Relaxed crystal structures

YMn2Co (F-43m), relaxed in r2SCAN:
{"group": "F-43m", "cell": {"a": 6.511}, "sites": [["Y", "4a", 0, 0, 0], ["Mn", "4b", 0.5, 0.5, 0.5], ["Mn", "4c", 0.25, 0.25, 0.25], ["Co", "4d", 0.75, 0.75, 0.75]]}

YMn2Co (R-3m), relaxed in r2SCAN:
{"group": "R-3m", "cell": {"a": 5.346, "c": 24.673}, "sites": [["Y", "3a", 0, 0, 0], ["Y", "6c", 0, 0, 0.144], ["Co", "3b", 0, 0, 0.5], ["Co", "6c", 0, 0, 0.3365], ["Mn", "18h", 0.4981, 0.5019, 0.0792]]}

YMn2Co (Cmcm), relaxed in r2SCAN:
{"group": "Cmcm", "cell": {"a": 3.873, "b": 18.629, "c": 3.914}, "sites": [["Y", "4c", 0, 0.317, 0.25], ["Co", "4c", 0, 0.1336, 0.25], ["Mn", "4c", 0, 0.9494, 0.25], ["Mn", "4c", 0, 0.5494, 0.25]]}

YMn2Co (P-1), relaxed in r2SCAN:
{"group": "P-1", "cell": {"a": 6.005, "b": 5.904, "c": 39.852, "alpha": 87.87, "beta": 92.16, "gamma": 90}, "sites": [["Mn", "2i", 0.1297, 0.1203, 0.0189], ["Mn", "2i", 0.6297, 0.1203, 0.0189], ["Mn", "2i", 0.1297, 0.6203, 0.0189], ["Mn", "2i", 0.6297, 0.6203, 0.0189], ["Co", "2i", 0.3883, 0.3616, 0.0534], ["Co", "2i", 0.8884, 0.3616, 0.0534], ["Co", "2i", 0.3883, 0.8616, 0.0534], ["Co", "2i", 0.8884, 0.8616, 0.0534], ["Mn", "2i", 0.147, 0.103, 0.0879], ["Mn", "2i", 0.647, 0.103, 0.0879], ["Mn", "2i", 0.147, 0.603, 0.0879], ["Mn", "2i", 0.647, 0.603, 0.0879], ["Mn", "2i", 0.4066, 0.3436, 0.1256], ["Mn", "2i", 0.9062, 0.3436, 0.1257], ["Mn", "2i", 0.4067, 0.8435, 0.1257], ["Mn", "2i", 0.9062, 0.8436, 0.1256], ["Co", "2i", 0.1651, 0.0849, 0.1604], ["Co", "2i", 0.6651, 0.0849, 0.1604], ["Co", "2i", 0.1651, 0.5849, 0.1604], ["Co", "2i", 0.6651, 0.5849, 0.1604], ["Mn", "2i", 0.4225, 0.3263, 0.1946], ["Mn", "2i", 0.925, 0.3263, 0.1945], ["Mn", "2i", 0.4223, 0.8263, 0.1945], ["Mn", "2i", 0.9248, 0.8263, 0.1946], ["Mn", "2i", 0.1835, 0.0664, 0.234], ["Mn", "2i", 0.683, 0.0669, 0.2321], ["Mn", "2i", 0.1835, 0.5664, 0.234], ["Mn", "2i", 0.683, 0.5669, 0.2321], ["Co", "2i", 0.4449, 0.8084, 0.266], ["Co", "2i", 0.9381, 0.3084, 0.266], ["Y", "2i", 0.4747, 0.3033, 0.287], ["Y", "2i", 0.9188, 0.8032, 0.287], ["Y", "2i", 0.4118, 0.7912, 0.3358], ["Y", "2i", 0.0061, 0.291, 0.3358], ["Y", "2i", 0.5365, 0.2791, 0.384], ["Y", "2i", 0.9054, 0.779, 0.384], ["Y", "2i", 0.4106, 0.7675, 0.4302], ["Y", "2i", 0.0545, 0.2674, 0.4302], ["Y", "2i", 0.5679, 0.2558, 0.4769], ["Y", "2i", 0.9205, 0.7558, 0.4769]]}

YMn2Co (Cmcm), relaxed in r2SCAN:
{"group": "Cmcm", "cell": {"a": 4.16, "b": 34.75, "c": 4.155}, "sites": [["Mn", "4c", 0, 0.9783, 0.25], ["Mn", "4c", 0, 0.522, 0.25], ["Co", "4c", 0, 0.0632, 0.25], ["Co", "4c", 0, 0.4377, 0.25], ["Mn", "4c", 0, 0.8984, 0.25], ["Mn", "4c", 0, 0.6016, 0.25], ["Y", "4c", 0, 0.167, 0.25], ["Y", "4c", 0, 0.2771, 0.25]]}

YMn2Co (Cmcm), relaxed in r2SCAN:
{"group": "Cmcm", "cell": {"a": 3.964, "b": 9.866, "c": 7.132}, "sites": [["Y", "4c", 0, 0.4404, 0.25], ["Co", "4c", 0, 0.7254, 0.25], ["Mn", "8f", 0, 0.159, 0.0577]]}

YMn2Co (Pnma), relaxed in r2SCAN:
{"group": "Pnma", "cell": {"a": 7.316, "b": 7.209, "c": 5.325}, "sites": [["Y", "4c", 0.0334, 0.25, 0.1105], ["Mn", "8d", 0.1683, 0.0579, 0.5982], ["Co", "4c", 0.3838, 0.25, 0.8722]]}

YMn2Co (P2/c), relaxed in r2SCAN:
{"group": "P2/c", "cell": {"a": 8.748, "b": 5.274, "c": 9.297, "beta": 108.82}, "sites": [["Y", "2e", 0, 0.2118, 0.25], ["Y", "4g", 0.4231, 0.2542, 0.3868], ["Mn", "4g", 0.0037, 0.2966, 0.9131], ["Mn", "4g", 0.2517, 0.2511, 0.834], ["Mn", "4g", 0.2469, 0.001, 0.5872], ["Co", "2f", 0.5, 0.7434, 0.25], ["Co", "4g", 0.2582, 0.4844, 0.5919]]}
